Relaxed structures: amorphous Zr67Ni33

A learned potential made each cell by melting and quenching, and DFT then relaxed it at 0 K.

A cell of the glass, with its volume free (33 Ni and 67 Zr atoms), relaxed in r2SCAN:
100
Lattice="12.3425 0 0 0 12.3425 0 0 0 12.3425" pbc="T T T"
Zr 7.768 1.909 0.036
Zr 11.607 5.957 0.009
Zr 10.937 2.639 0.205
Ni 7.013 7.234 0.161
Ni 2.611 0.562 0.37
Zr 5.378 4.228 0.59
Ni 10.812 8.278 1.079
Zr 1.007 8.459 1.106
Zr 5.564 11.62 1.199
Ni 9.167 12.161 1.175
Ni 0.619 4.044 1.36
Zr 4.491 8.656 1.432
Zr 2.783 5.764 1.499
Zr 7.709 9.616 1.481
Zr 0.326 0.504 1.613
Ni 10.433 4.477 1.923
Ni 5.724 2.055 2.043
Zr 2.669 2.564 2.123
Zr 2.722 11.039 2.206
Ni 9.731 1.946 2.265
Zr 9.162 6.643 2.299
Zr 7.808 3.673 2.495
Zr 6.123 6.63 2.487
Zr 12.264 6.308 3.093
Zr 7.584 0.27 3.242
Zr 9.859 9.387 3.314
Zr 12.042 2.96 3.448
Zr 10.513 0.041 3.66
Zr 4.658 4.347 3.731
Ni 1.786 4.698 3.759
Zr 2.631 7.683 3.873
Zr 0.378 9.906 3.856
Zr 4.466 1.066 3.974
Zr 5.939 9.834 3.999
Ni 7.82 8.025 4.114
Ni 10.16 5.015 4.358
Zr 1.315 0.494 4.496
Ni 6.75 2.334 4.662
Zr 9.325 2.811 4.99
Zr 7.592 5.41 4.987
Zr 3.231 10.437 5.184
Ni 7.989 10.575 5.2
Ni 0.908 6.634 5.531
Zr 10.59 7.251 5.506
Zr 5.115 7.01 5.614
Ni 8.546 0.499 5.735
Ni 3.008 5.587 5.785
Zr 2.412 3.143 5.9
Zr 10.415 10.257 6.131
Zr 12.013 4.315 6.231
Zr 5.833 0.13 6.284
Ni 3.288 0.828 6.442
Zr 5.34 3.601 6.386
Ni 0.714 11.488 6.513
Zr 11.057 0.939 6.564
Zr 7.851 8.136 6.634
Ni 3.128 7.987 6.817
Zr 0.8 8.905 6.786
Zr 5.4 9.728 7.274
Ni 6.633 5.553 7.507
Zr 7.829 2.283 7.609
Zr 9.326 5.112 7.617
Ni 10.387 2.831 7.917
Zr 8.264 11.423 7.953
Zr 2.759 11.385 8.118
Zr 3.847 5.533 8.292
Zr 0.662 6.344 8.254
Zr 10.266 8.123 8.408
Zr 0.891 1.603 8.489
Ni 5.465 7.582 8.483
Zr 3.912 2.233 8.679
Ni 1.767 4.022 8.978
Zr 11.939 11.07 8.955
Ni 7.598 9.267 9.106
Zr 3.038 8.512 9.32
Zr 5.459 11.985 9.396
Zr 7.531 6.626 9.602
Zr 6.301 3.798 9.838
Zr 11.573 4.006 9.789
Zr 10.088 1.054 9.911
Ni 7.296 1.276 9.867
Ni 9.781 10.291 9.875
Ni 8.951 3.443 9.995
Ni 10.179 6.118 10.105
Ni 2.713 0.521 10.24
Zr 0.026 8.423 10.516
Ni 3.831 4.049 10.757
Zr 2.006 6.088 10.927
Zr 5.848 9.264 10.902
Ni 0.07 0.809 11.034
Zr 4.916 6.574 11.214
Zr 7.882 11.412 11.287
Zr 1.573 10.921 11.407
Zr 1.704 2.823 11.496
Zr 9.158 8.265 11.499
Ni 4.04 11.028 11.588
Zr 4.778 1.532 11.791
Ni 2.967 8.601 11.811
Zr 8.504 4.99 12.06
Zr 10.922 10.777 12.29

A cell of the glass, with its volume free (33 Ni and 67 Zr atoms), relaxed in r2SCAN:
100
Lattice="12.3561 0 0 0 12.3561 0 0 0 12.3561" pbc="T T T"
Ni 11.798 2.373 0.03
Ni 7.745 10.725 0.041
Ni 3.782 8.487 0.264
Zr 2.161 6.435 0.423
Ni 11.175 10.487 0.412
Zr 4.701 1.537 0.503
Zr 9.541 5.618 0.598
Ni 7.336 6.927 0.723
Zr 1.771 3.072 0.821
Zr 6.852 3.978 0.752
Zr 1.268 9.792 0.791
Ni 9.614 1.915 1.057
Zr 5.008 6.394 1.125
Ni 12.138 6.094 1.4
Zr 9.298 8.664 1.383
Zr 3.956 10.847 1.419
Ni 6.262 11.91 1.682
Zr 12.221 0.435 1.789
Ni 2.489 0.819 1.942
Zr 9.039 11.607 2.053
Zr 11.385 3.691 2.279
Zr 7.471 1.773 2.428
Zr 6.392 9.209 2.367
Zr 4.068 3.864 2.538
Ni 8.852 3.981 2.515
Ni 0.735 8.034 2.588
Zr 7.628 6.33 3.243
Zr 3.346 8.124 3.21
Zr 11.446 10.121 3.268
Zr 4.62 0.963 3.548
Zr 1.505 5.466 3.545
Ni 6.409 3.792 3.645
Zr 10.905 6.796 3.649
Zr 1.902 11.068 3.666
Ni 4.897 5.981 3.886
Ni 7.202 11.96 4.024
Zr 10.359 1.273 4.077
Zr 1.322 2.202 4.201
Zr 8.638 9.257 4.297
Zr 4.787 10.615 4.648
Ni 11.983 4.17 4.798
Zr 9.415 4.167 4.899
Zr 0.965 8.511 5.327
Zr 7.238 1.844 5.438
Ni 9.725 11.417 5.415
Ni 2.663 0.405 5.463
Zr 4.119 3.178 5.47
Zr 5.979 7.982 5.503
Ni 10.795 8.843 5.642
Zr 6.512 4.988 5.873
Ni 3.417 8.72 5.937
Zr 12.192 11.826 5.908
Zr 3.241 6.026 6.011
Zr 9.055 6.906 6.308
Ni 9.404 1.396 6.539
Ni 1.56 4.07 6.467
Zr 7.334 11.128 6.517
Zr 4.844 0.542 6.79
Zr 11.584 2.558 6.829
Zr 12.027 5.949 6.799
Ni 9.1 9.48 7.362
Zr 2.168 1.859 7.642
Zr 2.174 11.052 7.567
Ni 4.68 7.108 7.702
Zr 4.783 9.888 7.804
Zr 8.756 4.072 7.941
Zr 11.577 9.017 7.999
Ni 6.86 5.987 8.067
Zr 4.965 3.959 8.345
Zr 2.148 8.061 8.27
Zr 9.903 11.866 8.273
Ni 0.057 0.105 8.451
Zr 7.355 1.522 8.521
Zr 7.252 8.312 8.66
Ni 11.496 4.311 8.908
Ni 10.122 1.957 8.954
Zr 1.957 4.868 9.034
Zr 9.943 6.392 9.446
Ni 0.136 6.72 9.451
Zr 6.909 11.154 9.533
Zr 4.454 0.825 9.755
Zr 0.133 2.162 10.004
Zr 4.344 6.873 10.204
Zr 0.252 10.544 10.227
Ni 2.639 2.519 10.329
Ni 6.478 2.964 10.522
Zr 7.106 5.501 10.547
Zr 9.478 9.76 10.527
Zr 3.44 10.08 10.553
Ni 1.797 7.987 10.864
Zr 9.404 3.3 11.006
Ni 8.724 7.572 11.277
Zr 10.485 0.222 11.398
Zr 4.202 4.071 11.395
Zr 12.203 4.887 11.441
Zr 6.341 8.838 11.61
Zr 1.929 0.245 11.69
Zr 7.444 0.864 11.72
Ni 5.356 11.545 11.729
Zr 11.658 7.856 11.787

A cell of the glass, with its volume free (33 Ni and 67 Zr atoms), relaxed in r2SCAN:
100
Lattice="12.3394 0 0 0 12.3394 0 0 0 12.3394" pbc="T T T"
Zr 1.727 0.992 0.274
Ni 6.04 6.441 0.441
Ni 5.706 3.604 0.555
Ni 0.598 7.385 0.56
Zr 5.007 8.779 0.621
Zr 10.812 0.27 0.659
Zr 5.019 1.141 0.659
Ni 2.27 9.171 0.707
Zr 10.279 9.586 0.721
Ni 0.351 3.114 0.888
Ni 5.587 11.089 1.128
Zr 3.181 6.479 1.173
Zr 7.966 5.027 1.522
Ni 0.528 11.139 1.49
Zr 10.454 6.812 1.731
Zr 10.284 3.095 1.887
Zr 7.938 11.766 1.89
Ni 7.39 2.128 2.039
Zr 2.994 3.25 2.099
Zr 7.702 8.391 2.227
Zr 3.142 11.272 2.26
Zr 0.483 5.116 2.386
Ni 5.532 6.772 2.838
Zr 0.881 8.626 2.854
Ni 3.598 8.655 2.917
Zr 0.403 1.171 2.951
Zr 5.615 4.242 3.096
Ni 9.875 1.07 3.314
Zr 10.773 10.986 3.436
Ni 5.678 10.745 3.47
Ni 10.234 5.088 3.689
Zr 5.449 0.928 3.795
Ni 2.829 1.161 3.823
Zr 3.11 6.154 4.041
Ni 1.148 11.366 4.022
Ni 1.51 3.455 4.236
Ni 8.026 9.995 4.206
Zr 8.149 3.085 4.277
Ni 7.835 0.173 4.366
Zr 10.144 8.198 4.412
Zr 7.908 6.128 4.481
Zr 5.568 8.502 4.591
Zr 11.472 3.034 4.839
Zr 0.169 6.418 5.128
Zr 3.41 10.788 5.279
Ni 11.483 0.207 5.359
Zr 3.75 3.343 5.356
Ni 2.574 8.295 5.479
Zr 0.304 9.68 5.753
Ni 4.118 0.788 6.117
Zr 1.439 0.955 6.117
Zr 6.498 11.216 6.108
Zr 9.293 1.268 6.188
Zr 9.421 10.565 6.345
Zr 5.556 5.855 6.446
Zr 10.034 4.956 6.505
Ni 3.031 5.988 6.544
Ni 7.56 4.319 6.601
Zr 6.4 2.037 6.817
Zr 7.608 8.295 6.766
Zr 1.162 4.22 7.011
Zr 10.673 7.952 7.451
Zr 4.378 8.628 7.483
Zr 11.448 2.234 7.907
Zr 1.406 7.411 7.873
Zr 11.497 11.455 8.08
Zr 3.617 2.535 8.169
Zr 2.119 10.483 8.38
Zr 4.765 11.92 8.387
Ni 5.896 4.15 8.497
Ni 6.748 10.029 8.532
Zr 8.242 6.212 8.66
Zr 8.414 0.107 8.846
Zr 8.778 3.186 9
Zr 3.649 5.531 9.027
Ni 0.001 9.182 8.981
Zr 11.314 5.331 9.135
Ni 1.354 3.516 9.415
Zr 1.314 0.86 9.625
Zr 9.114 9.581 9.634
Ni 4.614 9.697 9.886
Zr 6.09 1.865 9.994
Zr 6.012 7.727 10.107
Ni 10.724 0.441 10.169
Ni 3.804 0.878 10.451
Zr 2.584 8.072 10.66
Zr 6.713 4.702 10.883
Zr 11.498 7.707 10.922
Zr 11.528 2.567 10.997
Zr 6.491 11.305 11.021
Zr 0.172 10.634 11.21
Zr 3.492 3.318 11.313
Ni 4.195 5.881 11.392
Zr 1.097 5.198 11.473
Zr 3.254 11.057 11.498
Ni 9.167 11.459 11.478
Zr 8.511 7.297 11.677
Zr 10.17 4.838 11.794
Zr 8.316 1.927 11.918
Ni 7.629 9.623 12.331

A cell of the glass, with its volume free (33 Ni and 67 Zr atoms), relaxed in r2SCAN:
100
Lattice="12.3428 0 0 0 12.3428 0 0 0 12.3428" pbc="T T T"
Zr 9.744 3.263 -0.001
Zr 8.141 6.41 0.08
Zr 6.624 9.22 0.074
Ni 5.782 11.705 0.125
Zr 2.129 7.815 0.345
Ni 8.994 9.783 0.408
Zr 1.527 1.875 0.612
Zr 0.841 11.008 0.691
Zr 11.23 8.132 0.765
Ni 11.066 0.58 0.983
Ni 7.155 1.486 1.005
Zr 0.402 5.035 1.033
Zr 5.398 6.831 1.439
Ni 11.692 2.801 1.666
Zr 3.464 4.599 1.696
Zr 3.908 10.369 1.675
Zr 4.618 1.426 1.767
Zr 6.866 3.879 1.864
Zr 9.965 5.524 2.253
Zr 10.393 10.908 2.294
Zr 7.163 11.513 2.332
Ni 2.523 12.34 2.442
Zr 8.449 8.335 2.486
Zr 9.308 1.772 2.629
Ni 1.847 2.742 3.035
Ni 7.492 6.113 3.14
Zr 3.057 7.445 3.26
Zr 0.218 0.642 3.38
Zr 0.824 9.747 3.394
Zr 0.207 6.734 3.478
Ni 10.817 8.574 3.524
Ni 4.893 11.816 3.552
Zr 5.635 8.85 3.738
Ni 4.548 3.329 3.774
Zr 11.573 3.81 4.017
Ni 8.923 12.133 4.302
Zr 6.752 1.629 4.491
Zr 5.344 5.665 4.591
Ni 8.499 9.704 4.595
Zr 3.428 1.293 4.693
Zr 8.436 4.201 4.668
Zr 2.323 4.61 4.718
Zr 3.144 10.511 5.021
Ni 7.344 7.569 5.146
Zr 9.966 7.036 5.427
Zr 10.806 10.503 5.463
Zr 6.362 11.038 5.477
Ni 0.679 11.904 5.637
Zr 10.443 1.431 5.656
Ni 12.212 8.205 5.674
Ni 0.157 5.64 5.941
Ni 6.115 3.639 6.02
Zr 0.808 2.452 6.178
Zr 2.339 7.272 6.177
Zr 5.183 8.049 6.7
Ni 8.32 2.75 6.849
Zr 3.8 3.096 7.016
Zr 7.459 5.864 7.047
Zr 10.66 4.317 7.201
Zr 8.493 12.299 7.159
Zr 8.134 9.176 7.276
Zr 2.277 0.243 7.399
Zr 1.147 9.765 7.391
Zr 5.488 0.75 7.492
Ni 10.731 9.322 7.864
Zr 4.258 10.304 7.973
Zr 1.535 4.758 8.095
Zr 4.521 5.68 8.079
Ni 9.343 7.142 8.148
Zr 11.557 11.93 8.218
Zr 11.91 7.029 8.31
Ni 12.17 2.181 8.503
Zr 6.643 3.339 8.623
Zr 9.646 2.168 9.152
Zr 2.721 7.744 9.308
Ni 7.492 0.927 9.413
Ni 9.382 11.388 9.538
Ni 4.202 3.479 9.604
Ni 4.006 12.258 9.566
Zr 6.384 7.671 9.665
Zr 6.783 10.778 9.664
Zr 8.891 5.272 9.797
Zr 2.102 2.098 9.89
Zr 1.681 11.397 10.158
Zr 11.887 4.143 10.282
Zr 9.308 8.737 10.32
Zr 12.327 9.22 10.373
Ni 0.453 6.686 10.913
Zr 11.614 0.931 11.029
Zr 5.501 1.401 10.971
Zr 2.572 5.122 11.007
Zr 4.095 9.824 11.018
Ni 7.605 2.966 11.153
Zr 5.685 4.737 11.366
Ni 4.417 7.066 11.36
Ni 10.606 5.998 11.656
Ni 10.872 10.8 11.706
Zr 8.635 0.067 11.834
Ni 3.714 2.889 12.036
Ni 3.297 0.124 12.102

A cell of the glass, with its volume free (33 Ni and 67 Zr atoms), relaxed in r2SCAN:
100
Lattice="12.3438 0 0 0 12.3438 0 0 0 12.3438" pbc="T T T"
Ni 5.347 4.039 0.126
Zr 0.737 9.624 0.149
Zr 12.327 2.285 0.235
Zr 8.736 3.533 0.17
Ni 11.789 12.06 0.369
Zr 9.343 0.305 0.786
Zr 0.372 6.74 0.98
Ni 7.194 7.828 1.01
Zr 6.552 1.795 1.131
Zr 9.615 6.541 1.115
Zr 3.47 9.221 1.13
Zr 10.057 9.565 1.1
Zr 3.288 2.547 1.164
Ni 11.061 4.254 1.534
Zr 3.433 5.634 1.458
Zr 1.831 12.15 1.526
Zr 6.673 5.363 1.801
Zr 6.78 10.287 1.865
Ni 1.271 4.377 2.005
Ni 10.1 2.066 2.296
Zr 4.673 12.307 2.595
Ni 0.983 9.788 2.754
Ni 7.966 3.306 2.875
Zr 5.072 7.852 2.908
Zr 11.32 11.675 3.06
Zr 0.312 2.207 3.232
Ni 8.97 10.509 3.191
Ni 9.256 5.479 3.331
Zr 5.438 2.956 3.511
Zr 8.031 7.952 3.65
Zr 11.267 8.334 3.614
Zr 11.944 5.343 3.701
Zr 2.035 7.483 3.661
Zr 8.03 0.567 3.807
Ni 3.222 1.556 3.875
Ni 4.71 5.526 4.003
Ni 1.439 12.187 4.041
Zr 2.57 4.109 4.281
Zr 3.3 10.327 4.284
Zr 9.851 3.326 4.624
Zr 7.227 5.08 5.015
Zr 6.337 10.302 4.956
Ni 11.604 0.713 5.293
Ni 7.219 2.438 5.442
Zr 0.483 10.375 5.529
Ni 12.309 3.408 5.635
Zr 9.488 10.429 5.633
Zr 4.907 0.674 5.912
Ni 3.003 6.097 5.862
Zr 9.769 6.634 5.937
Zr 5.311 7.391 5.9
Zr 1.764 1.499 6.041
Zr 0.402 6.642 6.329
Ni 7.384 0.014 6.366
Ni 7.725 7.947 6.37
Zr 4.858 3.98 6.603
Ni 11.293 8.743 6.617
Zr 9.613 1.475 6.759
Zr 2.705 8.588 6.852
Ni 8.44 4.123 7.1
Ni 4.739 9.928 7.053
Ni 7.252 10.143 7.359
Zr 1.96 4.403 7.518
Ni 12.132 1.962 7.608
Ni 6.519 5.897 7.558
Zr 10.975 4.267 7.83
Zr 2.433 11.412 7.781
Zr 11.477 11.837 7.931
Zr 6.936 2.18 8.004
Ni 11.159 6.876 8.42
Zr 9.435 9.04 8.369
Zr 3.681 1.903 8.688
Zr 3.849 6.493 8.698
Zr 0.433 9.29 8.742
Zr 6.155 8.321 8.835
Zr 8.414 11.958 8.81
Zr 5.366 11.598 8.881
Zr 8.735 6.111 9.028
Ni 8.701 3.514 9.644
Zr 0.875 2.824 9.69
Zr 6.235 4.621 9.798
Zr 0.995 6.353 9.825
Zr 10.528 1.687 10.047
Zr 3.204 9.24 10.192
Zr 0.988 12.143 10.496
Zr 10.432 10.905 10.734
Zr 5.705 1.818 10.769
Zr 3.355 4.404 10.775
Ni 8.175 1.328 11.021
Zr 11.009 4.725 11.044
Zr 11.024 7.926 10.983
Zr 8.196 8.587 11.165
Ni 2.669 1.693 11.264
Ni 5.501 9.49 11.461
Zr 6.993 11.435 11.509
Ni 7.856 5.939 11.568
Zr 5.283 6.972 11.659
Zr 3.948 11.904 11.744
Ni 2.519 7.099 11.763
Ni 1.251 4.602 11.983

A cell of the glass, with its volume free (33 Ni and 67 Zr atoms), relaxed in r2SCAN:
100
Lattice="12.3501 0 0 0 12.3501 0 0 0 12.3501" pbc="T T T"
Ni 6.386 0.658 0.17
Zr 1.721 4.484 0.235
Ni 3.385 10.417 0.163
Zr 10.993 3.959 0.258
Ni 9.249 5.696 0.294
Zr 9.538 8.427 0.333
Ni 7.252 4.512 0.931
Zr 8.435 11.53 0.887
Ni 1.417 6.96 1.123
Ni 6.31 7.197 1.063
Zr 8.295 2.298 1.21
Zr 4.656 5.034 1.175
Zr 1.55 12.012 1.39
Ni 11.003 10.642 1.523
Ni 0.863 2.344 1.566
Ni 5.53 2.373 1.592
Ni 4.994 9.185 1.617
Zr 4.87 11.878 1.929
Zr 11.345 6.485 2.116
Zr 10.94 0.919 2.152
Ni 0.024 8.754 2.365
Ni 9.607 4.273 2.478
Zr 8.229 6.476 2.643
Zr 2.663 9.137 2.637
Zr 3.163 2.525 2.73
Zr 7.127 9.624 2.791
Zr 2.251 5.703 3.223
Zr 6.462 3.846 3.448
Zr 12.06 3.798 3.376
Zr 5.312 7.165 3.492
Ni 9.465 11.392 3.462
Zr 9.952 8.958 3.555
Zr 7.415 0.543 3.69
Ni 3.079 12.138 3.739
Zr 12.345 10.817 3.851
Ni 5.057 1.573 4.104
Ni 4.797 9.754 4.074
Zr 0.887 1.113 4.365
Zr 9.264 2.873 4.606
Ni 3.199 7.684 4.822
Zr 0.376 7.863 4.765
Ni 7.859 7.855 4.938
Ni 1.898 3.489 5.073
Zr 10.068 5.922 5.152
Zr 4.178 4.944 5.469
Ni 0.776 5.54 5.543
Zr 2.554 10.388 5.474
Zr 10.596 0.089 5.673
Zr 7.951 10.222 5.736
Zr 5.318 11.709 5.699
Zr 6.99 5.659 5.842
Zr 3.251 1.56 6.117
Ni 10.304 8.683 6.148
Zr 6.192 2.618 6.276
Zr 11.88 3.305 6.445
Zr 5.306 8.444 6.477
Ni 0.694 12.293 6.603
Zr 8.175 0.751 6.968
Zr 0.039 9.855 7.066
Zr 2.204 7.598 7.192
Zr 9.065 4.136 7.538
Zr 11.744 6.605 7.625
Zr 2.263 4.495 7.748
Zr 8.45 7.644 7.675
Ni 4.255 6.379 7.801
Zr 3.203 11.395 8.102
Ni 5.736 0.424 8.161
Zr 9.657 10.794 8.205
Zr 1.214 1.537 8.487
Zr 6.165 4.825 8.524
Zr 6.627 10.303 8.596
Zr 10.55 1.413 8.803
Ni 7.182 2.384 8.824
Zr 4.167 2.128 9.024
Ni 6.116 7.477 9.029
Ni 12.181 11.61 8.997
Ni 1.266 9.116 9.265
Zr 3.964 8.804 9.542
Zr 12.028 4.006 9.57
Zr 11.066 8.804 9.845
Zr 9.955 6.117 10.061
Ni 8.263 8.227 10.081
Ni 2.228 3.538 10.249
Zr 1.209 6.71 10.254
Zr 7.868 0.421 10.36
Zr 4.043 5.508 10.357
Zr 8.741 3.482 10.563
Zr 1.822 11.296 10.636
Ni 8.717 10.399 10.674
Zr 4.929 11.708 10.773
Zr 7.007 6.184 11.219
Zr 5.839 3.086 11.324
Zr 10.947 11.49 11.389
Zr 0.365 1.681 11.518
Ni 10.063 1.561 11.687
Zr 6.458 9.333 11.745
Ni 11.6 6.645 11.928
Zr 3.359 1.545 12.07
Zr 3.577 7.778 12.343
Zr 0.485 9.123 12.347
